Relaxed structures from a DFT study of randomly placed interstitial H atoms in NiSi (Pnma); 3.1 per 100 lattice sites

They can include metastable forms, forms that only their symmetry keeps from distorting, and reference structures, such as a clean host or a free molecule. Many lattices were held, and may come from another functional. Learned potentials proposed many of the starting structures, and made any amorphous part.

A periodic cell (6 H, 96 Ni and 96 Si atoms), relaxed in PBEsol with the lattice free:
198
Lattice="-0.0126 6.7392 -11.0724 -10.2204 -6.7313 -5.5431 -10.2081 6.7316 5.5203" pbc="T T T"
Ni -10.273 -0.84 -14.896
Si -11.837 0.837 -14.238
Si -13.695 2.514 -13.385
Si -8.59 2.512 -13.375
Ni -10.154 0.835 -12.787
Ni -15.288 4.189 -12.84
Ni -10.186 4.194 -12.834
Ni -5.071 4.179 -12.82
Ni -12.727 0.846 -12.104
Ni -7.623 0.843 -12.092
Ni -12.74 4.193 -12.139
Ni -7.629 4.192 -12.129
Si -11.135 2.525 -11.573
Si -6.032 5.845 -11.6
Si -16.232 5.867 -11.599
Si -11.168 5.861 -11.592
Si -11.132 -0.836 -11.539
Si -6.023 2.521 -11.546
Si -9.313 -2.512 -10.586
Si -9.316 0.846 -10.584
Si -14.419 0.861 -10.599
Si -14.424 4.212 -10.624
Si -9.321 4.211 -10.624
Si -4.207 4.204 -10.599
Ni -12.827 2.537 -10.063
Ni -7.72 2.535 -10.055
Ni -17.925 5.893 -10.058
Ni -12.834 5.887 -10.054
Ni -12.82 -0.811 -10.03
Ni -7.721 -0.829 -10.024
Ni -7.713 5.888 -10.047
Ni -2.606 5.89 -10.042
Ni -15.408 2.544 -9.375
Ni -10.298 2.542 -9.373
Ni -15.385 5.889 -9.364
Ni -10.273 5.893 -9.366
Ni -5.163 5.895 -9.355
Ni -10.283 -4.196 -9.345
Ni -10.27 -0.827 -9.332
Ni -5.159 2.538 -9.333
Si -11.866 -2.507 -8.795
Si -11.86 0.863 -8.788
Si -6.753 0.86 -8.789
Si -16.974 4.215 -8.788
Si -11.868 4.219 -8.798
Si -6.747 4.211 -8.793
Si -1.643 4.214 -8.776
Si -11.877 7.566 -8.788
Si -16.937 7.567 -8.709
Si -6.727 7.571 -8.697
Si -13.722 2.541 -7.928
Si -8.613 2.54 -7.927
Si -13.681 -0.818 -7.824
Si -8.574 -0.837 -7.822
Si -3.468 2.542 -7.818
Si -18.794 5.893 -7.842
Si -13.694 5.893 -7.845
Si -8.592 5.907 -7.837
Si -3.471 5.897 -7.828
Si -13.693 9.246 -7.836
Si -8.575 9.247 -7.832
Ni -10.172 -2.502 -7.286
Ni -15.275 0.866 -7.273
Ni -10.169 0.852 -7.268
Ni -5.069 0.855 -7.259
Ni -15.279 4.217 -7.275
Ni -10.178 4.226 -7.275
Ni -5.067 4.23 -7.263
Ni -15.256 7.566 -7.254
Ni -10.182 7.578 -7.28
Ni -5.041 7.575 -7.252
Ni -10.172 10.909 -7.299
Ni -12.732 -2.513 -6.584
Ni -7.616 -2.531 -6.579
Ni -12.729 0.871 -6.576
Ni -7.617 0.857 -6.578
Ni -17.833 4.221 -6.583
Ni -12.733 4.218 -6.581
Ni -7.62 4.231 -6.586
Ni -2.51 4.231 -6.57
Ni -12.728 7.573 -6.581
Ni -7.622 7.575 -6.563
Ni -12.733 10.93 -6.592
Ni -7.62 10.942 -6.597
H -7.805 2.546 -6.168
Si -11.137 -4.172 -6.071
H -12.937 2.548 -6.145
Si -11.133 12.575 -6.075
Si -11.139 -0.836 -6.029
Si -6.02 -0.843 -6.029
Si -16.23 2.541 -6.016
Si -10.987 2.539 -5.987
Si -5.876 2.543 -5.979
Si -16.241 5.894 -6.012
Si -11.137 5.909 -6.018
Si -6.014 5.907 -6.002
Si -11.14 9.253 -6.021
Si -6.034 9.261 -6.027
Si -9.449 -5.901 -5.126
Si -14.42 -2.524 -5.069
Si -9.308 -2.537 -5.073
Si -14.409 7.587 -5.054
Si -9.314 7.594 -5.062
Si -9.304 10.936 -5.079
Si -14.432 0.83 -5.046
Si -9.297 0.794 -5.04
Si -4.181 0.824 -5.032
Si -14.43 4.241 -5.043
Si -9.3 4.28 -5.043
Si -4.176 4.252 -5.03
Ni -12.819 -4.227 -4.521
Ni -7.707 -4.231 -4.512
Ni -12.831 -0.854 -4.52
Ni -7.707 -0.868 -4.516
Ni -17.93 2.537 -4.517
Ni -12.774 2.538 -4.49
Ni -7.664 2.546 -4.506
Ni -2.61 2.541 -4.499
Ni -12.827 5.914 -4.508
Ni -7.707 5.926 -4.5
Ni -12.821 9.269 -4.506
Ni -7.718 9.268 -4.505
Ni -10.267 -4.224 -3.827
Ni -15.383 -0.853 -3.815
Ni -10.277 -0.864 -3.814
Ni -5.158 -0.865 -3.813
Ni -15.359 2.532 -3.815
Ni -10.211 2.535 -3.821
Ni -5.15 2.538 -3.796
Ni -15.377 5.915 -3.8
Ni -10.27 5.926 -3.798
Ni -5.149 5.931 -3.795
Ni -10.265 9.272 -3.811
Si -11.865 -2.539 -3.274
Si -6.745 -2.546 -3.263
Si -16.967 0.846 -3.286
Si -11.881 0.81 -3.275
Si -6.732 0.809 -3.292
Si -1.657 0.841 -3.28
Si -16.962 4.213 -3.268
Si -11.871 4.254 -3.262
Si -6.722 4.264 -3.263
Si -11.861 7.595 -3.25
Si -6.754 7.598 -3.236
Si -13.694 -0.854 -2.302
Si -8.582 -0.873 -2.315
Si -3.477 -0.868 -2.302
Si -18.801 2.534 -2.321
Si -13.675 2.524 -2.293
Si -8.435 2.543 -2.337
Si -3.47 2.539 -2.292
Si -13.684 5.911 -2.29
Si -8.578 5.919 -2.286
Si -8.578 9.272 -2.29
H -10.365 2.529 -2.162
Ni -15.287 0.836 -1.757
Ni -10.184 0.836 -1.76
Ni -5.077 0.834 -1.756
Ni -15.266 4.216 -1.76
Ni -10.172 4.214 -1.74
Ni -5.05 4.242 -1.741
Ni -10.17 7.595 -1.736
Ni -10.165 10.954 -1.74
Ni -17.861 0.835 -1.082
Ni -12.723 0.834 -1.055
Ni -7.651 0.827 -1.076
Ni -2.541 0.83 -1.065
Ni -12.72 4.217 -1.052
Ni -7.621 4.227 -1.048
Ni -12.721 7.588 -1.044
Ni -7.613 7.596 -1.033
Si -16.216 2.538 -0.524
Si -6.014 2.565 -0.527
Si -11.129 5.907 -0.496
Si -6.024 5.909 -0.487
Si -11.131 9.275 -0.49
Si -11.184 2.545 -0.412
Si -14.426 0.823 0.446
Si -9.432 0.831 0.42
Si -4.335 0.83 0.416
Si -14.414 4.194 0.456
Si -9.303 4.203 0.476
Si -9.308 7.582 0.476
H -17.716 0.824 0.576
H -7.501 0.835 0.588
H -2.397 0.823 0.595
Ni -12.854 2.507 1.043
Ni -7.696 2.509 1.022
Ni -12.816 5.87 1.017
Ni -7.715 5.89 1.02
Ni -15.375 2.501 1.708
Ni -10.256 2.508 1.724
Ni -5.154 2.51 1.71
Ni -10.272 5.883 1.71
Si -11.857 4.191 2.27
Si -6.748 4.203 2.265
Si -8.585 5.873 3.218
Ni -10.189 7.565 3.765

A periodic cell (6 H, 96 Ni and 96 Si atoms), relaxed in PBEsol with the lattice free:
198
Lattice="0.0067 0.0004 -11.0797 -10.225 -10.0877 0.0065 -10.2237 10.0864 0.0057" pbc="T T T"
Si -9.406 -5.888 -10.747
Si -9.255 -2.513 -10.699
Si -14.372 0.841 -10.684
Si -9.449 -9.256 -10.647
Si -14.423 -5.885 -10.592
Si -14.414 -2.53 -10.59
Si -4.186 -2.517 -10.591
Si -9.292 0.847 -10.596
Si -4.19 0.841 -10.594
Si -14.405 4.204 -10.585
Si -9.296 4.204 -10.593
Si -9.3 7.562 -10.593
H -7.489 -5.854 -10.479
H -17.733 0.81 -10.487
Ni -7.716 -7.57 -9.976
Ni -12.815 -4.206 -10.023
Ni -7.701 -4.214 -10.032
Ni -17.923 -0.829 -10.012
Ni -12.816 -0.837 -10.03
Ni -7.709 -0.839 -10.041
Ni -2.602 -0.841 -10.038
Ni -12.817 2.521 -10.035
Ni -7.708 2.524 -10.038
Ni -2.595 2.52 -10.034
Ni -12.824 5.882 -10.038
Ni -7.71 5.883 -10.035
Ni -10.253 -7.554 -9.361
Ni -10.24 -4.207 -9.366
Ni -10.258 -0.845 -9.351
Ni -15.383 -4.205 -9.34
Ni -5.159 -4.208 -9.345
Ni -15.371 -0.825 -9.344
Ni -5.157 -0.839 -9.347
Ni -15.371 2.518 -9.312
Ni -10.265 2.521 -9.344
Ni -5.157 2.52 -9.349
Ni -10.264 5.885 -9.346
Ni -10.266 9.242 -9.35
H -10.048 -5.894 -8.878
H -10.055 -2.498 -8.91
H -15.14 0.842 -8.889
Si -16.968 -2.529 -8.779
Si -6.746 -2.512 -8.786
Si -11.856 0.843 -8.782
Si -6.744 0.847 -8.791
Si -1.64 0.838 -8.785
Si -11.845 4.21 -8.789
Si -6.746 4.201 -8.789
Si -11.861 7.563 -8.79
Si -12.002 -5.889 -8.731
Si -6.719 -5.876 -8.665
Si -11.99 -2.528 -8.739
Si -17.075 0.82 -8.612
Si -13.74 -4.209 -7.781
Si -8.549 -4.202 -7.782
Si -18.84 -0.863 -7.784
Si -13.684 -0.842 -7.788
Si -8.559 -0.81 -7.816
Si -3.472 -0.845 -7.831
Si -8.582 2.528 -7.829
Si -3.492 2.495 -7.809
Si -13.643 2.551 -7.805
Si -13.687 5.893 -7.829
Si -8.578 5.879 -7.829
Si -8.601 -7.576 -7.75
Ni -10.188 -9.249 -7.254
Ni -15.293 -2.511 -7.256
Ni -10.199 -2.528 -7.254
Ni -5.061 -2.519 -7.27
Ni -10.169 0.838 -7.268
Ni -5.067 0.835 -7.267
Ni -10.166 4.211 -7.266
Ni -5.071 4.19 -7.262
Ni -10.179 7.554 -7.269
Ni -10.216 -5.876 -7.24
Ni -15.285 0.846 -7.217
Ni -15.245 4.201 -7.23
Ni -17.843 -2.533 -6.57
Ni -12.739 -2.529 -6.55
Ni -7.622 -2.503 -6.58
Ni -12.726 0.848 -6.572
Ni -2.51 0.826 -6.575
Ni -7.614 0.858 -6.575
Ni -12.711 4.227 -6.57
Ni -7.615 4.202 -6.578
Ni -12.731 7.564 -6.577
Ni -12.748 -5.893 -6.549
Ni -7.629 -5.889 -6.536
Ni -17.857 0.821 -6.497
Si -11.16 -7.58 -5.999
Si -11.158 -4.2 -5.987
Si -6.019 -4.193 -6.017
Si -16.256 -0.859 -5.984
Si -0.921 -0.852 -6.019
Si -11.138 -0.831 -6.01
Si -6.026 -0.837 -6.019
Si -16.245 2.533 -5.986
Si -11.121 2.528 -6.027
Si -6.029 2.518 -6.011
Si -11.132 5.889 -6.009
Si -6.03 5.88 -6.018
Si -9.302 -2.516 -5.051
Si -4.194 -2.517 -5.062
Si -9.3 0.846 -5.055
Si -4.196 0.836 -5.058
Si -9.296 4.207 -5.056
Si -9.308 7.555 -5.061
Si -14.434 -5.891 -5.039
Si -9.32 -5.881 -5.026
Si -14.431 -2.523 -5.038
Si -19.558 0.83 -5.021
Si -14.395 0.83 -5.031
Si -14.392 4.219 -5.044
Ni -7.716 -7.567 -4.494
Ni -12.848 -4.199 -4.49
Ni -7.715 -4.184 -4.518
Ni -17.954 -0.87 -4.487
Ni -2.607 -0.851 -4.499
Ni -12.825 -0.85 -4.5
Ni -7.713 -0.83 -4.505
Ni -12.803 2.529 -4.515
Ni -7.714 2.524 -4.493
Ni -2.618 2.514 -4.494
Ni -12.823 5.899 -4.495
Ni -7.711 5.881 -4.492
Ni -10.294 -7.566 -3.804
Ni -15.392 -4.207 -3.801
Ni -10.283 -4.192 -3.806
Ni -5.155 -4.199 -3.807
Ni -15.386 -0.841 -3.79
Ni -10.262 -0.845 -3.81
Ni -5.158 -0.835 -3.812
Ni -15.346 2.524 -3.807
Ni -10.263 2.528 -3.81
Ni -5.163 2.515 -3.806
Ni -10.26 5.889 -3.803
Ni -10.283 9.229 -3.804
Si -11.894 -5.881 -3.261
Si -6.759 -5.858 -3.29
Si -6.735 -2.511 -3.27
Si -17.004 0.812 -3.276
Si -11.827 0.821 -3.279
Si -1.655 0.831 -3.259
Si -11.834 4.231 -3.264
Si -16.974 -2.532 -3.233
Si -11.872 -2.522 -3.247
Si -6.749 0.843 -3.247
Si -6.751 4.199 -3.244
Si -11.864 7.561 -3.238
Si -8.595 -7.568 -2.32
Si -13.709 -4.201 -2.282
Si -8.578 -4.186 -2.32
Si -18.824 -0.864 -2.285
Si -13.69 -0.845 -2.293
Si -8.573 -0.832 -2.297
Si -3.475 -0.843 -2.292
Si -13.542 2.529 -2.341
Si -8.585 2.523 -2.284
Si -3.483 2.519 -2.285
Si -13.699 5.883 -2.285
Si -8.577 5.881 -2.281
H -15.475 2.521 -2.161
Ni -10.192 -5.872 -1.782
Ni -10.191 -9.255 -1.745
Ni -15.286 -2.53 -1.721
Ni -10.174 -2.517 -1.75
Ni -5.056 -2.506 -1.734
Ni -15.309 0.833 -1.738
Ni -10.168 0.839 -1.724
Ni -5.065 0.841 -1.727
Ni -15.302 4.201 -1.714
Ni -10.171 4.207 -1.723
Ni -5.068 4.201 -1.727
Ni -10.176 7.55 -1.724
Ni -7.62 -5.89 -1.072
Ni -7.582 -2.522 -1.071
Ni -12.702 0.843 -1.069
Ni -12.751 -5.875 -1.038
Ni -17.846 -2.522 -1.021
Ni -12.742 -2.515 -1.034
Ni -17.879 0.846 -1.048
Ni -7.618 0.843 -1.038
Ni -2.519 0.831 -1.041
Ni -12.735 4.203 -1.039
Ni -7.618 4.199 -1.034
Ni -12.74 7.554 -1.034
Si -11.194 -7.56 -0.53
Si -11.17 -4.181 -0.509
Si -5.998 -4.172 -0.487
Si -16.244 -0.866 -0.487
Si -0.943 -0.87 -0.5
Si -11.138 -0.844 -0.484
Si -6.024 -0.831 -0.476
Si -11.126 2.527 -0.47
Si -6.029 2.52 -0.478
Si -11.142 5.877 -0.472
Si -6.033 5.879 -0.476
Si -16.248 2.512 -0.392

A periodic cell (6 H, 96 Ni and 96 Si atoms), relaxed in PBEsol with the lattice free:
198
Lattice="5.1137 0.0037 -11.0419 10.227 6.7353 5.5184 5.1153 -13.4781 0.005" pbc="T T T"
Si 6.016 -2.489 -10.53
Ni 7.623 -7.585 -10.004
Ni 7.659 -4.211 -9.979
Ni 7.63 -0.834 -9.998
Ni 10.183 -10.944 -9.317
Ni 10.187 -7.597 -9.316
Ni 10.195 -4.211 -9.304
Ni 5.062 -0.813 -9.3
H 10.403 -9.269 -8.884
H 10.391 -2.518 -8.902
Si 8.587 0.859 -8.762
Si 8.449 -9.267 -8.712
Si 13.69 -9.268 -8.746
Si 8.588 -5.915 -8.745
Si 8.45 -2.508 -8.705
Si 11.884 -10.963 -7.787
Si 6.733 -7.57 -7.782
Si 11.893 -7.567 -7.786
Si 6.737 -4.226 -7.757
Si 11.894 -4.249 -7.791
Si 6.736 -0.809 -7.772
Si 11.88 -0.796 -7.772
Ni 10.282 -5.911 -7.25
Ni 15.399 -5.92 -7.255
Ni 10.278 0.865 -7.252
Ni 10.242 -9.269 -7.228
Ni 15.387 -9.263 -7.243
Ni 5.164 -2.515 -7.242
Ni 10.241 -2.53 -7.245
Ni 5.153 0.861 -7.243
Ni 12.8 -2.528 -6.571
Ni 7.709 -9.266 -6.53
Ni 12.817 -9.263 -6.548
Ni 7.707 -5.909 -6.546
Ni 12.847 -5.901 -6.543
Ni 7.71 -2.517 -6.533
Ni 7.718 0.86 -6.544
Ni 12.852 0.876 -6.544
Ni 12.838 4.215 -6.53
Si 9.298 -10.959 -5.982
Si 9.302 -7.574 -5.986
Si 14.429 -7.59 -5.992
Si 9.29 -4.248 -6.012
Si 14.455 -4.242 -6.021
Si 4.2 -0.837 -5.996
Si 9.297 -0.805 -6.022
Si 14.454 -0.818 -6.031
Si 9.311 2.543 -5.996
Si 14.452 2.541 -5.98
Si 14.43 5.906 -5.991
Si 11.02 -2.543 -5.084
Si 16.241 -2.537 -5.052
Si 11.155 0.868 -5.05
Si 6.025 -9.269 -5.005
Si 11.133 -9.264 -5.023
Si 6.012 -5.901 -5.033
Si 11.144 -5.904 -5.04
Si 16.265 -5.907 -5.041
Si 6.021 -2.523 -5.03
Si 6.022 0.846 -5.034
Si 16.243 0.823 -5.013
Si 11.134 4.215 -5.035
H 12.964 -2.539 -4.917
Ni 7.612 -10.962 -4.481
Ni 7.61 -7.575 -4.483
Ni 12.733 -7.584 -4.488
Ni 17.85 -7.585 -4.481
Ni 7.611 -4.228 -4.499
Ni 12.75 -4.217 -4.488
Ni 17.852 -4.215 -4.483
Ni 2.503 -0.849 -4.487
Ni 7.63 -0.837 -4.491
Ni 12.757 -0.846 -4.504
Ni 7.612 2.54 -4.494
Ni 12.742 2.546 -4.487
Ni 10.17 -10.954 -3.79
Ni 5.058 -7.578 -3.777
Ni 10.169 -7.576 -3.793
Ni 15.293 -7.578 -3.789
Ni 5.062 -4.21 -3.795
Ni 10.186 -4.215 -3.798
Ni 15.299 -4.225 -3.796
Ni 15.284 -0.863 -3.792
Ni 5.064 -0.843 -3.791
Ni 10.219 -0.838 -3.821
Ni 10.178 2.529 -3.79
Ni 15.314 2.538 -3.787
Si 8.579 -9.266 -3.264
Si 13.699 -9.261 -3.251
Si 8.569 -2.55 -3.274
Si 3.469 -2.53 -3.258
Si 8.567 0.867 -3.265
Si 13.72 0.87 -3.266
Si 8.583 -5.895 -3.242
Si 13.701 -5.909 -3.238
Si 18.804 -5.896 -3.233
Si 13.754 -2.562 -3.151
Si 3.47 0.836 -3.245
Si 13.707 4.221 -3.235
Si 6.759 -10.961 -2.281
Si 6.758 -7.575 -2.28
Si 11.859 -7.569 -2.29
Si 16.981 -7.587 -2.276
Si 6.759 -4.217 -2.292
Si 11.869 -4.213 -2.273
Si 16.975 -4.24 -2.258
Si 1.642 -0.835 -2.288
Si 6.772 -0.84 -2.296
Si 12.005 -0.849 -2.322
Si 6.743 2.516 -2.291
Si 11.872 2.535 -2.282
H 10.046 -0.857 -2.167
Ni 5.161 -9.271 -1.747
Ni 10.268 -9.268 -1.748
Ni 5.157 -5.896 -1.713
Ni 10.275 -5.887 -1.73
Ni 15.388 -5.892 -1.726
Ni 5.158 -2.525 -1.743
Ni 10.269 -2.523 -1.723
Ni 15.418 -2.54 -1.687
Ni 5.165 0.825 -1.732
Ni 10.276 0.819 -1.741
Ni 15.377 0.833 -1.725
Ni 10.263 4.214 -1.734
Ni 7.751 -9.267 -1.065
Ni 12.803 -9.264 -1.051
Ni 7.756 -2.525 -1.062
Ni 7.717 -5.888 -1.033
Ni 12.832 -5.9 -1.032
Ni 17.944 -5.912 -1.024
Ni 2.599 -2.53 -1.037
Ni 12.823 -2.528 -1.014
Ni 2.601 0.834 -1.034
Ni 7.724 0.842 -1.037
Ni 12.832 0.84 -1.047
Ni 12.834 4.215 -1.033
H 2.383 -4.197 -0.59
Si 9.3 -10.976 -0.501
Si 4.194 -7.593 -0.487
Si 9.304 -7.56 -0.501
Si 14.442 -7.562 -0.494
Si 9.317 -4.217 -0.473
Si 14.425 -4.221 -0.462
Si 4.195 -0.845 -0.484
Si 14.43 -0.847 -0.46
Si 9.324 2.508 -0.517
Si 14.432 2.529 -0.492
Si 4.327 -4.208 -0.442
Si 9.286 -0.839 -0.379
Si 6.064 -9.274 0.377
Si 11.012 -9.268 0.429
Si 6.082 -2.505 0.392
Si 6.033 -12.635 0.483
Si 6.051 -5.923 0.496
Si 11.142 -5.898 0.482
Si 16.254 -5.904 0.49
Si 11.138 -2.524 0.502
Si 11.147 0.83 0.475
Si 6.026 0.854 0.47
Si 11.128 4.216 0.46
H 7.839 4.213 0.599
Ni 7.622 -10.946 1.032
Ni 7.628 -7.599 1.031
Ni 12.743 -7.59 1.04
Ni 7.622 -4.214 1.034
Ni 12.729 -4.218 1.037
Ni 12.735 -0.841 1.043
Ni 7.63 2.532 1.032
Ni 12.734 2.523 1.003
Ni 7.597 -0.828 1.065
Ni 10.187 -7.592 1.72
Ni 15.288 -7.589 1.731
Ni 10.175 -4.213 1.73
Ni 15.287 -4.222 1.737
Ni 5.07 -0.835 1.728
Ni 5.071 2.535 1.718
Ni 10.151 2.528 1.69
Ni 10.178 -0.838 1.755
Si 8.598 -5.908 2.27
Si 13.701 -5.897 2.285
Si 8.576 -2.53 2.279
Si 13.688 -2.534 2.278
Si 13.702 0.847 2.275
Si 8.59 0.853 2.295
Si 8.62 4.214 2.381
Si 11.845 2.528 3.133
Si 11.873 -7.596 3.249
Si 11.865 -4.22 3.246
Si 6.755 2.542 3.245
Si 11.873 -0.849 3.252
Ni 15.39 -5.9 3.8
Ni 10.264 -2.534 3.794
Ni 10.293 0.865 3.794
Ni 10.312 4.212 3.819
Ni 12.837 -5.906 4.487
Ni 12.825 -2.534 4.489
Ni 12.828 0.85 4.49
Si 14.419 -4.212 5.031
